Relaxed structures: Ir(001) on MgF2(110) (rutile structure)

The metal film is strained to fit the substrate, and the learned potential PET-MAD placed it. DFT then relaxed the substrate's upper half and the film's two nearest planes, with the rest of the film rigid.

The interface (48 F, 44 Ir and 24 Mg atoms), relaxed in r2SCAN+rVV10:
116
Lattice="0 -6.0764 0 13.0228 -3.0382 0 0 0 27.9905" pbc="T T F"
F 3.257 -6.081 5.5
F 9.768 -6.081 5.5
F 3.257 -3.042 5.5
F 9.768 -3.042 5.5
Mg 9.77 -7.599 6.635
Mg 3.258 -4.561 6.635
Mg 9.77 -4.561 6.635
Mg 3.258 -1.523 6.635
F 7.742 -7.598 6.673
F 11.799 -7.599 6.669
F 1.23 -4.56 6.673
F 5.287 -4.56 6.669
F 7.742 -4.56 6.673
F 11.799 -4.56 6.669
F 1.23 -1.522 6.673
F 5.287 -1.522 6.669
Mg 6.514 -6.079 6.85
Mg 0.003 -3.041 6.85
Mg 6.514 -3.041 6.85
Mg 0.003 -0.003 6.85
F 3.258 -6.079 8.052
F 9.77 -6.079 8.052
F 3.258 -3.04 8.052
F 9.77 -3.04 8.052
F 6.512 -6.077 8.767
F 0.001 -3.039 8.767
F 6.512 -3.039 8.767
F 0.001 0 8.767
F 8.483 -7.596 10.04
F 11.052 -7.596 10.04
Mg 3.256 -6.076 10.04
Mg 9.767 -6.076 10.04
Mg 0 -4.557 10.04
F 1.971 -4.557 10.04
F 4.54 -4.557 10.04
Mg 6.511 -4.557 10.04
F 8.483 -4.557 10.04
F 11.052 -4.557 10.04
Mg 3.256 -3.038 10.04
Mg 9.767 -3.038 10.04
Mg 0 -1.519 10.04
F 1.971 -1.519 10.04
F 4.54 -1.519 10.04
Mg 6.511 -1.519 10.04
F 6.513 -6.072 11.345
F 13.017 -6.076 11.348
F 6.502 -3.039 11.348
F 0.002 -6.073 11.351
F 3.255 -6.051 11.997
F 9.764 -6.067 11.986
F 3.245 -3.042 11.996
F 9.762 -3.032 11.997
F 7.769 -7.593 13.328
Mg 9.761 -7.577 13.283
F 11.752 -7.587 13.336
Mg 6.511 -6.071 13.344
Mg 13.008 -6.065 13.348
Mg 9.751 -4.554 13.29
Mg 3.247 -4.542 13.32
F 7.762 -4.544 13.332
F 11.745 -4.548 13.34
F 1.256 -1.524 13.313
Mg 3.247 -1.505 13.258
F 5.237 -1.495 13.309
Mg 13.02 -9.108 13.358
F 5.236 -4.562 13.358
F 1.259 -4.534 13.357
Mg 6.494 -3.027 13.351
F 3.15 -6.093 14.494
F 9.731 -6.068 14.488
F 3.346 -2.987 14.496
F 9.76 -3.022 14.489
Ir 12.157 -7.934 16.727
Ir 8.549 -6.534 16.727
Ir 2.646 -6.247 16.689
Ir 10.993 -5.454 16.739
Ir 5.074 -5.177 16.746
Ir 7.381 -4.054 16.728
Ir 1.444 -3.777 16.746
Ir 9.773 -2.961 16.69
Ir 3.873 -2.707 16.694
Ir 6.221 -1.576 16.704
Ir 0.294 -1.298 16.703
Ir 10.359 -7.245 18.572
Ir 4.438 -6.964 18.562
Ir 12.723 -6.124 18.588
Ir 6.824 -5.869 18.583
Ir 0.913 -5.607 18.571
Ir 9.183 -4.747 18.575
Ir 3.26 -4.478 18.576
Ir 11.537 -3.632 18.568
Ir 5.608 -3.347 18.573
Ir 8.006 -2.28 18.566
Ir 2.082 -1.989 18.564
Ir 12.14 -7.928 20.522
Ir 8.588 -6.547 20.522
Ir 2.668 -6.271 20.522
Ir 10.956 -5.442 20.522
Ir 5.036 -5.166 20.522
Ir 7.404 -4.061 20.522
Ir 1.484 -3.785 20.522
Ir 9.772 -2.957 20.522
Ir 3.852 -2.68 20.522
Ir 6.22 -1.576 20.522
Ir 0.301 -1.299 20.522
Ir 10.364 -7.238 22.439
Ir 4.444 -6.962 22.439
Ir 12.732 -6.133 22.439
Ir 6.812 -5.857 22.439
Ir 0.893 -5.581 22.439
Ir 9.18 -4.752 22.439
Ir 3.26 -4.476 22.439
Ir 11.548 -3.647 22.439
Ir 5.628 -3.371 22.439
Ir 7.996 -2.266 22.439
Ir 2.076 -1.99 22.439

The substrate's slab alone (48 F and 24 Mg atoms), relaxed in r2SCAN+rVV10:
72
Lattice="0 -6.0764 0 13.0228 -3.0382 0 0 0 27.9905" pbc="T T F"
F 3.257 -6.081 5.5
F 9.768 -6.081 5.5
F 3.257 -3.042 5.5
F 9.768 -3.042 5.5
Mg 9.77 -7.599 6.635
Mg 3.258 -4.561 6.635
Mg 9.77 -4.561 6.635
Mg 3.258 -1.523 6.635
F 7.742 -7.598 6.673
F 11.799 -7.599 6.669
F 1.23 -4.56 6.673
F 5.287 -4.56 6.669
F 7.742 -4.56 6.673
F 11.799 -4.56 6.669
F 1.23 -1.522 6.673
F 5.287 -1.522 6.669
Mg 6.514 -6.079 6.85
Mg 0.003 -3.041 6.85
Mg 6.514 -3.041 6.85
Mg 0.003 -0.003 6.85
F 3.258 -6.079 8.052
F 9.77 -6.079 8.052
F 3.258 -3.04 8.052
F 9.77 -3.04 8.052
F 6.512 -6.077 8.767
F 0.001 -3.039 8.767
F 6.512 -3.039 8.767
F 0.001 0 8.767
F 8.483 -7.596 10.04
F 11.052 -7.596 10.04
Mg 3.256 -6.076 10.04
Mg 9.767 -6.076 10.04
Mg 0 -4.557 10.04
F 1.971 -4.557 10.04
F 4.54 -4.557 10.04
Mg 6.511 -4.557 10.04
F 8.483 -4.557 10.04
F 11.052 -4.557 10.04
Mg 3.256 -3.038 10.04
Mg 9.767 -3.038 10.04
Mg 0 -1.519 10.04
F 1.971 -1.519 10.04
F 4.54 -1.519 10.04
Mg 6.511 -1.519 10.04
F 6.512 -6.077 11.314
F 0 -3.039 11.314
F 6.512 -3.039 11.314
F 0 -0.001 11.314
F 3.258 -6.079 12.028
F 9.77 -6.079 12.028
F 3.258 -3.04 12.028
F 9.77 -3.04 12.028
Mg 6.515 -6.079 13.231
Mg 0.004 -3.041 13.231
Mg 6.515 -3.041 13.231
Mg 0.004 -0.003 13.231
F 7.743 -7.599 13.408
Mg 9.771 -7.6 13.445
F 11.8 -7.598 13.411
F 1.231 -4.56 13.408
Mg 3.26 -4.562 13.445
F 5.288 -4.56 13.411
F 7.743 -4.56 13.408
Mg 9.771 -4.561 13.445
F 11.8 -4.56 13.411
F 1.231 -1.522 13.408
Mg 3.26 -1.523 13.445
F 5.288 -1.522 13.411
F 3.258 -6.081 14.579
F 9.77 -6.081 14.579
F 3.258 -3.043 14.579
F 9.77 -3.043 14.579

The strained film alone (44 Ir atoms), relaxed in r2SCAN+rVV10:
44
Lattice="0 -6.0764 0 13.0228 -3.0382 0 0 0 27.9905" pbc="T T F"
Ir 12.015 -7.663 16.887
Ir 6.096 -7.387 16.887
Ir 8.463 -6.282 16.887
Ir 2.544 -6.006 16.887
Ir 10.831 -5.178 16.887
Ir 4.912 -4.901 16.887
Ir 7.279 -3.797 16.887
Ir 1.36 -3.52 16.887
Ir 9.647 -2.692 16.887
Ir 3.728 -2.416 16.887
Ir 0.176 -1.035 16.887
Ir 10.24 -6.973 18.733
Ir 4.321 -6.697 18.733
Ir 12.608 -5.868 18.733
Ir 6.688 -5.592 18.733
Ir 0.769 -5.316 18.733
Ir 9.056 -4.487 18.733
Ir 3.137 -4.211 18.733
Ir 11.424 -3.382 18.733
Ir 5.504 -3.106 18.733
Ir 7.872 -2.001 18.733
Ir 1.953 -1.725 18.733
Ir 12.016 -7.663 20.683
Ir 6.096 -7.386 20.683
Ir 8.464 -6.282 20.683
Ir 2.545 -6.006 20.683
Ir 10.832 -5.177 20.683
Ir 4.913 -4.901 20.683
Ir 7.28 -3.796 20.683
Ir 1.361 -3.52 20.683
Ir 9.648 -2.691 20.683
Ir 3.729 -2.415 20.683
Ir 0.177 -1.034 20.683
Ir 10.24 -6.972 22.601
Ir 4.321 -6.696 22.601
Ir 12.608 -5.867 22.601
Ir 6.689 -5.591 22.601
Ir 0.769 -5.315 22.601
Ir 9.056 -4.486 22.601
Ir 3.137 -4.21 22.601
Ir 11.424 -3.382 22.601
Ir 5.505 -3.105 22.601
Ir 7.872 -2.001 22.601
Ir 1.953 -1.724 22.601
